Relaxed structures: P63/mmc Re(0001) on Pca21 ZrO2(110)

11 cells of Re(0001) on 2 of ZrO2(110), with [5-4-10] along [1-10]; the film is strained by +4.5% and −1.3% in the plane and −1.0% along its normal. The learned potential PET-MAD placed the film on the substrate, for up to three pairs of terminations. DFT then relaxed up to 6 Å on each side of the interface, with the rest of the substrate held and the rest of the film rigid, and the same atoms of each slab alone.

The strained slab of P63/mmc Re(0001) alone (Re66), relaxed in r2SCAN+rVV10:
66
Lattice="0 7.3101 0 -10.1708 0 0 0 0 24" pbc="T T F"
Re -6.014 0.301 6.602
Re -8.788 0.966 6.602
Re -1.392 1.63 6.602
Re -4.165 2.295 6.602
Re -6.939 2.959 6.602
Re -9.713 3.624 6.602
Re -2.316 4.289 6.602
Re -5.09 4.953 6.602
Re -7.864 5.617 6.602
Re -0.467 6.282 6.602
Re -3.241 6.947 6.602
Re -0.172 0.55 8.668
Re -2.946 1.215 8.668
Re -5.72 1.879 8.668
Re -8.493 2.544 8.668
Re -1.097 3.208 8.668
Re -3.87 3.873 8.668
Re -6.644 4.537 8.668
Re -9.418 5.202 8.668
Re -2.021 5.867 8.668
Re -4.795 6.531 8.668
Re -7.569 7.196 8.668
Re -6.015 0.286 10.954
Re -8.789 0.951 10.954
Re -1.392 1.615 10.954
Re -4.166 2.28 10.955
Re -6.94 2.945 10.955
Re -9.714 3.609 10.954
Re -2.317 4.274 10.954
Re -5.091 4.938 10.954
Re -7.865 5.603 10.954
Re -0.468 6.267 10.955
Re -3.241 6.932 10.954
Re -0.177 0.553 13.088
Re -2.951 1.218 13.088
Re -5.725 1.882 13.088
Re -8.499 2.547 13.088
Re -1.102 3.211 13.088
Re -3.876 3.876 13.088
Re -6.65 4.54 13.088
Re -9.423 5.205 13.088
Re -2.026 5.869 13.088
Re -4.8 6.534 13.088
Re -7.574 7.199 13.088
Re -6.024 0.309 15.334
Re -8.797 0.974 15.334
Re -1.401 1.638 15.334
Re -4.175 2.303 15.334
Re -6.948 2.967 15.334
Re -9.722 3.632 15.334
Re -2.325 4.297 15.334
Re -5.099 4.961 15.334
Re -7.873 5.626 15.334
Re -0.476 6.29 15.334
Re -3.25 6.955 15.334
Re -0.181 0.558 17.416
Re -2.955 1.222 17.416
Re -5.729 1.887 17.416
Re -8.503 2.551 17.416
Re -1.106 3.216 17.416
Re -3.88 3.881 17.416
Re -6.654 4.545 17.416
Re -9.428 5.21 17.416
Re -2.031 5.874 17.416
Re -4.805 6.539 17.416
Re -7.579 7.203 17.416

The interface (O80Re66Zr40), relaxed in r2SCAN+rVV10:
186
Lattice="0 7.3101 0 -10.1708 0 0 0 0 44.8" pbc="T T F"
O -7.349 5.507 7.212
O -2.263 5.507 7.212
Zr -7.817 3.627 7.979
Zr -2.732 3.627 7.979
O -6.318 1.583 8.082
O -1.233 1.583 8.082
O -8.8 1.667 8.101
O -3.714 1.667 8.101
Zr -7.548 7.285 8.144
Zr -2.463 7.285 8.144
O -9.598 4.38 8.243
O -4.513 4.38 8.243
O -8.927 6.842 9.6
O -3.842 6.842 9.6
Zr -10.154 1.344 9.718
Zr -5.069 1.344 9.718
O -7.006 4.057 9.683
O -1.921 4.057 9.683
O -6.351 6.774 9.776
O -1.265 6.774 9.776
Zr -10.163 5.056 10.038
Zr -5.078 5.056 10.038
O -9.506 3.089 10.562
O -4.421 3.089 10.562
O -6.958 1.618 10.927
O -1.873 1.618 10.927
Zr -7.651 6.98 11.515
Zr -2.566 6.98 11.515
Zr -7.636 3.383 11.644
Zr -2.551 3.383 11.644
O -9.47 0.701 11.822
O -4.384 0.701 11.822
O -8.896 5.254 11.752
O -3.811 5.254 11.752
O -6.359 5.104 11.867
O -1.274 5.104 11.867
O -6.919 0.184 13.316
O -1.833 0.184 13.316
O -8.899 3.077 13.284
O -3.814 3.077 13.284
O -6.357 2.944 13.412
O -1.271 2.944 13.412
Zr -10.163 4.796 13.538
Zr -5.077 4.796 13.538
Zr -10.163 1.261 13.663
Zr -5.077 1.261 13.663
O -9.462 6.601 14.175
O -4.376 6.601 14.175
O -6.919 5.098 14.627
O -1.833 5.098 14.627
Zr -7.62 3.129 15.139
Zr -2.534 3.129 15.139
Zr -7.62 6.904 15.264
Zr -2.534 6.904 15.264
O -8.899 1.446 15.391
O -3.814 1.446 15.391
O -6.357 1.312 15.518
O -1.271 1.312 15.518
O -9.462 4.205 15.486
O -4.376 4.205 15.486
O -8.899 6.585 16.936
O -3.814 6.585 16.936
O -6.919 3.693 16.969
O -1.833 3.693 16.969
O -6.357 6.452 17.064
O -1.271 6.452 17.064
Zr -10.163 0.994 17.19
Zr -5.077 0.994 17.19
Zr -10.163 4.769 17.315
Zr -5.077 4.769 17.315
O -9.462 2.799 17.827
O -4.376 2.799 17.827
O -6.919 1.297 18.279
O -1.833 1.297 18.279
Zr -7.62 6.637 18.791
Zr -2.534 6.637 18.791
Zr -7.62 3.102 18.916
Zr -2.534 3.102 18.916
O -8.899 4.954 19.043
O -3.814 4.954 19.043
O -9.462 0.403 19.138
O -4.376 0.403 19.138
O -6.357 4.821 19.171
O -1.271 4.821 19.171
O -3.81 2.765 20.542
O -8.883 2.791 20.595
O -1.785 7.141 20.601
O -6.953 7.181 20.65
O -1.268 2.65 20.723
O -6.378 2.722 20.746
Zr -10.155 4.484 20.825
Zr -5.052 4.489 20.807
Zr -5.132 0.992 20.921
Zr -10.167 0.955 20.961
O -4.372 6.327 21.389
O -9.441 6.281 21.536
O -1.705 4.786 22.084
O -6.712 4.875 22.195
Zr -2.547 2.828 22.474
O -3.821 1.146 22.603
Zr -7.654 2.908 22.579
Zr -2.614 6.567 22.566
O -8.924 1.167 22.731
O -4.27 3.949 22.675
Zr -7.658 6.678 22.681
O -1.333 0.976 22.795
O -6.412 1.115 22.81
O -9.502 3.815 22.76
O -3.956 6.2 24.085
Zr -5.027 0.633 24.324
Zr -5.398 4.59 24.289
O -9.025 6.248 24.336
Zr -0.077 0.538 24.365
O -1.945 3.241 24.384
O -7.292 3.718 24.419
Zr -0.3 4.55 24.396
O -1.446 6.22 24.418
O -6.486 6.502 24.472
O -4.98 2.606 24.711
O -9.541 2.245 25.441
Re -2.374 3.179 26.599
Re -5.176 2.435 26.717
Re -6.265 6.947 26.734
Re -7.963 1.706 26.826
Re -7.097 4.298 26.786
Re -1.544 5.885 26.789
Re -8.938 6.356 26.76
Re -3.323 0.51 26.924
Re -0.626 1.187 26.933
Re -9.807 3.768 26.898
Re -4.183 5.171 26.867
Re -4 3.482 28.84
Re -1.248 4.185 28.843
Re -7.701 0.169 28.875
Re -4.967 0.819 28.875
Re -2.168 1.567 28.945
Re -6.739 2.847 28.901
Re -8.582 4.876 28.913
Re -5.862 5.477 28.883
Re -0.291 6.836 28.901
Re -9.507 2.207 28.971
Re -3.043 6.158 28.977
Re -3.359 0.488 31.168
Re -0.579 1.146 31.178
Re -7.961 1.808 31.181
Re -5.194 2.467 31.164
Re -2.422 3.152 31.193
Re -9.832 3.824 31.166
Re -7.047 4.466 31.185
Re -4.275 5.117 31.158
Re -1.496 5.795 31.182
Re -8.905 6.465 31.188
Re -6.128 7.119 31.172
Re -7.683 0.201 33.316
Re -4.909 0.866 33.316
Re -2.135 1.53 33.316
Re -9.532 2.195 33.316
Re -6.758 2.859 33.316
Re -3.984 3.524 33.316
Re -1.21 4.189 33.316
Re -8.607 4.853 33.316
Re -5.834 5.518 33.316
Re -3.06 6.182 33.316
Re -0.286 6.847 33.316
Re -3.358 0.445 35.561
Re -0.585 1.11 35.561
Re -7.982 1.774 35.561
Re -5.208 2.439 35.561
Re -2.434 3.103 35.561
Re -9.831 3.768 35.561
Re -7.057 4.432 35.561
Re -4.283 5.097 35.561
Re -1.509 5.761 35.561
Re -8.906 6.426 35.561
Re -6.132 7.09 35.561
Re -7.687 0.197 37.643
Re -4.913 0.861 37.643
Re -2.139 1.526 37.643
Re -9.536 2.19 37.643
Re -6.763 2.855 37.643
Re -3.989 3.519 37.643
Re -1.215 4.184 37.643
Re -8.612 4.848 37.643
Re -5.838 5.513 37.643
Re -3.064 6.177 37.643
Re -0.29 6.842 37.643
